Relaxed structures: I41/amd Sn(110) on Pm-3m Ti3InN(100)

8 cells of Sn(110) on 6 of Ti3InN(100), with [1-10] along [010]; the film is strained by +1.2% and −1.6% in the plane and +0.2% along its normal. The learned potential PET-MAD placed the film on the substrate, for up to three pairs of terminations. DFT then relaxed up to 6 Å on each side of the interface, with the rest of the substrate held and the rest of the film rigid, and the same atoms of each slab alone.

The interface (In18N18Sn48Ti54), relaxed in r2SCAN+rVV10:
138
Lattice="8.3571 0 0 0 12.5356 0 0 0 38.4" pbc="T T F"
In 4.177 4.176 7.579
In 8.356 4.176 7.579
In 4.177 8.355 7.579
In 8.356 8.355 7.579
In 4.177 12.533 7.579
In 8.356 12.533 7.579
Ti 2.088 2.089 7.767
Ti 6.267 2.089 7.767
Ti 2.088 6.268 7.767
Ti 6.267 6.268 7.767
Ti 2.088 10.447 7.767
Ti 6.267 10.447 7.767
Ti 2.091 0.002 9.7
Ti 6.269 0.002 9.7
Ti 4.174 2.088 9.697
Ti 8.352 2.088 9.697
Ti 2.091 4.18 9.7
Ti 6.269 4.18 9.7
Ti 4.174 6.267 9.697
Ti 8.352 6.267 9.697
Ti 2.091 8.359 9.7
Ti 6.269 8.359 9.7
Ti 4.174 10.445 9.697
Ti 8.352 10.445 9.697
N 2.086 2.091 9.82
N 6.265 2.091 9.82
N 2.086 6.269 9.82
N 6.265 6.269 9.82
N 2.086 10.448 9.82
N 6.265 10.448 9.82
In 0.001 0.003 11.846
In 4.18 0.003 11.846
In 0.001 4.182 11.846
In 4.18 4.182 11.846
In 0.001 8.36 11.846
In 4.18 8.36 11.846
Ti 2.092 2.092 11.857
Ti 6.271 2.092 11.857
Ti 2.092 6.27 11.857
Ti 6.271 6.27 11.857
Ti 2.092 10.449 11.857
Ti 6.271 10.449 11.857
Ti 2.044 0.011 13.936
Ti 6.321 0.01 13.934
N 6.271 2.093 13.948
Ti 2.14 4.175 13.935
Ti 6.22 4.176 13.935
N 2.091 6.271 13.922
N 6.271 6.271 13.927
N 2.092 10.451 13.922
N 6.269 10.451 13.928
Ti 0.003 2.134 13.957
N 2.092 2.094 13.955
Ti 4.181 2.052 13.957
Ti 0.002 6.235 13.954
Ti 4.181 6.277 13.956
Ti 2.092 8.361 13.957
Ti 6.271 8.361 13.956
Ti 0.002 10.446 13.957
Ti 4.182 10.487 13.953
In 4.181 0.006 16.038
In 0.002 4.184 16.038
Ti 2.108 6.199 16.002
Ti 6.252 6.201 16.01
Ti 2.076 10.525 16.002
Ti 6.288 10.524 16.011
In 0.006 0.036 16.111
Ti 2.092 2.095 16.065
Ti 6.27 2.094 16.053
In 4.178 4.152 16.112
In 8.356 8.318 16.057
In 4.185 8.406 16.057
N 2.091 2.094 18.122
N 6.269 2.097 18.113
N 6.256 6.246 18.071
N 2.095 6.255 18.061
N 2.089 10.471 18.061
N 6.285 10.481 18.072
Ti 4.184 1.8 18.23
Ti -0.001 2.39 18.229
Ti 0.006 6.086 18.22
Ti 4.173 6.464 18.169
Ti 2.092 8.363 18.209
Ti 6.269 8.363 18.246
Ti 0.01 10.261 18.168
Ti 4.177 10.641 18.22
Ti 6.608 0.011 18.449
Ti 2.442 4.193 18.477
Ti 5.934 4.181 18.45
Ti 1.74 12.533 18.478
Sn 0.032 7.977 20.298
Sn 4.15 8.752 20.298
Sn 0.011 4.355 20.352
Sn 4.171 12.373 20.352
Sn 8.248 1.319 20.737
Sn 4.287 2.875 20.738
Sn 4.067 5.798 20.826
Sn 0.108 10.932 20.826
Sn 6.267 8.354 22.437
Sn 2.125 0.503 22.54
Sn 2.048 3.671 22.544
Sn 6.373 5.194 22.553
Sn 1.944 6.854 22.599
Sn 2.23 9.856 22.596
Sn 6.157 11.518 22.555
Sn 6.267 2.087 22.77
Sn 4.179 4.45 24.714
Sn 8.353 6.027 24.742
Sn 4.166 7.53 24.703
Sn 0.008 9.185 24.703
Sn 4.176 10.687 24.74
Sn 8.351 12.265 24.714
Sn 4.163 1.286 24.782
Sn 0.009 2.894 24.781
Sn 6.266 0.532 26.783
Sn 2.087 2.099 26.783
Sn 6.266 3.666 26.783
Sn 2.087 5.232 26.783
Sn 6.266 6.799 26.783
Sn 2.087 8.366 26.783
Sn 6.266 9.933 26.783
Sn 2.087 11.5 26.783
Sn 0.001 1.291 28.913
Sn 4.18 2.858 28.913
Sn 0.001 4.425 28.913
Sn 4.18 5.992 28.913
Sn 0.001 7.559 28.913
Sn 4.18 9.126 28.913
Sn 0.001 10.693 28.913
Sn 4.18 12.26 28.913
Sn 2.104 0.548 30.886
Sn 6.282 2.115 30.886
Sn 2.104 3.682 30.886
Sn 6.282 5.248 30.886
Sn 2.104 6.816 30.886
Sn 6.282 8.382 30.886
Sn 2.104 9.949 30.886
Sn 6.282 11.516 30.886

The strained slab of I41/amd Sn(110) alone (Sn48), relaxed in r2SCAN+rVV10:
48
Lattice="8.3571 0 0 0 12.5356 0 0 0 24" pbc="T T F"
Sn 4.461 0.371 6.809
Sn 0.282 1.937 6.809
Sn 4.461 3.505 6.809
Sn 0.282 5.071 6.809
Sn 4.46 6.638 6.81
Sn 0.282 8.205 6.808
Sn 4.46 9.772 6.81
Sn 0.282 11.339 6.809
Sn 2.178 0.502 8.72
Sn 6.357 2.071 8.72
Sn 2.178 3.636 8.72
Sn 6.357 5.205 8.72
Sn 2.178 6.77 8.72
Sn 6.357 8.339 8.72
Sn 2.177 9.904 8.72
Sn 6.357 11.473 8.72
Sn 0.118 0.154 10.996
Sn 4.297 1.723 10.997
Sn 0.118 3.288 10.996
Sn 4.297 4.857 10.997
Sn 0.118 6.422 10.996
Sn 4.297 7.991 10.997
Sn 0.118 9.556 10.996
Sn 4.296 11.124 10.996
Sn 6.258 0.539 13.016
Sn 2.079 2.106 13.016
Sn 6.258 3.673 13.016
Sn 2.079 5.239 13.016
Sn 6.258 6.807 13.016
Sn 2.079 8.373 13.016
Sn 6.258 9.94 13.016
Sn 2.079 11.507 13.016
Sn 8.351 1.298 15.146
Sn 4.172 2.865 15.146
Sn 8.351 4.432 15.146
Sn 4.172 5.999 15.146
Sn 8.351 7.566 15.146
Sn 4.172 9.133 15.146
Sn 8.351 10.7 15.146
Sn 4.172 12.267 15.146
Sn 2.096 0.555 17.119
Sn 6.275 2.122 17.119
Sn 2.096 3.689 17.119
Sn 6.275 5.256 17.119
Sn 2.096 6.823 17.119
Sn 6.275 8.389 17.119
Sn 2.096 9.957 17.119
Sn 6.275 11.523 17.119

The interface (In18N18Sn48Ti54), relaxed in r2SCAN+rVV10:
138
Lattice="8.3571 0 0 0 12.5356 0 0 0 38.4" pbc="T T F"
N 2.089 2.086 7.55
N 6.268 2.086 7.55
N 2.089 6.265 7.55
N 6.268 6.265 7.55
N 2.089 10.444 7.55
N 6.268 10.444 7.55
Ti 4.175 2.089 7.804
Ti 8.354 2.089 7.804
Ti 2.086 4.175 7.805
Ti 6.264 4.175 7.805
Ti 4.175 6.267 7.804
Ti 8.354 6.267 7.804
Ti 2.086 8.354 7.805
Ti 6.264 8.354 7.805
Ti 4.175 10.446 7.804
Ti 8.354 10.446 7.804
Ti 2.086 12.532 7.805
Ti 6.264 12.532 7.805
In 4.176 0.002 9.793
In 8.354 0.002 9.793
Ti 2.086 2.091 9.779
Ti 6.265 2.091 9.779
In 4.176 4.18 9.793
In 8.354 4.18 9.793
Ti 2.086 6.27 9.779
Ti 6.265 6.27 9.779
In 4.176 8.359 9.793
In 8.354 8.359 9.793
Ti 2.086 10.448 9.779
Ti 6.265 10.448 9.779
Ti 2.089 0.003 11.86
Ti 6.267 0.003 11.86
N 2.084 2.092 11.885
Ti 4.171 2.086 11.859
N 6.262 2.092 11.885
Ti 8.35 2.086 11.859
Ti 2.089 4.182 11.86
Ti 6.267 4.182 11.86
N 2.084 6.27 11.885
Ti 4.171 6.265 11.859
N 6.262 6.27 11.885
Ti 8.35 6.265 11.859
Ti 2.089 8.36 11.86
Ti 6.267 8.36 11.86
N 2.084 10.449 11.885
Ti 4.171 10.443 11.859
N 6.262 10.449 11.885
Ti 8.35 10.443 11.859
Ti 6.263 2.105 13.944
Ti 2.085 10.428 13.944
In 4.175 -0.001 13.956
In 8.353 -0.001 13.954
Ti 2.086 2.11 13.964
In 4.175 4.189 13.967
In 8.354 4.186 13.968
Ti 2.086 6.257 13.967
Ti 6.263 6.274 13.966
In 4.175 8.344 13.966
In 8.353 8.347 13.968
Ti 6.264 10.423 13.965
Ti 2.088 0.025 16.007
Ti 4.179 2.108 16.044
N 6.262 2.088 16.019
Ti 8.348 2.091 16.048
Ti 6.267 4.192 16.05
Ti 2.082 8.34 16.048
Ti 0 10.442 16.046
N 2.087 10.444 16.018
Ti 4.169 10.426 16.043
Ti 6.26 12.507 16.008
N 2.085 2.097 16.068
Ti 2.086 4.168 16.072
N 2.082 6.256 16.066
Ti 4.174 6.265 16.092
N 6.265 6.276 16.065
Ti 8.352 6.266 16.09
Ti 6.262 8.365 16.07
N 6.263 10.435 16.069
Ti 6.268 1.933 18.041
Ti 2.079 10.593 18.039
Ti 2.086 6.047 18.125
Ti 6.262 6.486 18.123
In 4.171 12.534 18.143
Ti 2.086 2.176 18.15
In 4.315 4.169 18.225
In 8.213 4.155 18.221
In 0.131 8.377 18.22
In 4.033 8.363 18.223
Ti 6.26 10.361 18.15
In 8.353 12.533 18.154
Sn 2.077 3.966 20.421
Sn 6.263 8.574 20.422
Sn 2.092 0.568 20.467
Sn 6.241 11.977 20.464
Sn 6.238 5.502 20.726
Sn 2.091 7.042 20.725
Sn 6.291 2.462 20.788
Sn 2.036 10.084 20.79
Sn 0.027 1.519 22.647
Sn 0.044 4.681 22.643
Sn 8.28 7.842 22.646
Sn 8.297 11.003 22.649
Sn 4.163 12.53 22.621
Sn 4.102 3.152 22.657
Sn 4.162 6.261 22.697
Sn 4.222 9.37 22.654
Sn 6.269 0.801 24.741
Sn 6.239 3.911 24.731
Sn 2.087 8.616 24.731
Sn 2.056 11.726 24.74
Sn 2.064 2.328 24.754
Sn 2.08 5.485 24.783
Sn 6.243 7.041 24.783
Sn 6.257 10.198 24.753
Sn 8.341 0.002 26.823
Sn 4.162 1.569 26.823
Sn 8.341 3.136 26.823
Sn 4.162 4.703 26.823
Sn 8.341 6.27 26.823
Sn 4.162 7.837 26.823
Sn 8.341 9.404 26.823
Sn 4.162 10.971 26.823
Sn 2.077 0.762 28.954
Sn 6.255 2.329 28.954
Sn 2.077 3.896 28.954
Sn 6.255 5.463 28.954
Sn 2.077 7.029 28.954
Sn 6.255 8.597 28.954
Sn 2.077 10.163 28.954
Sn 6.255 11.73 28.954
Sn 4.179 0.018 30.927
Sn 0.001 1.585 30.927
Sn 4.179 3.152 30.927
Sn 0.001 4.719 30.927
Sn 4.179 6.286 30.927
Sn 0.001 7.853 30.927
Sn 4.179 9.42 30.927
Sn 0.001 10.987 30.927
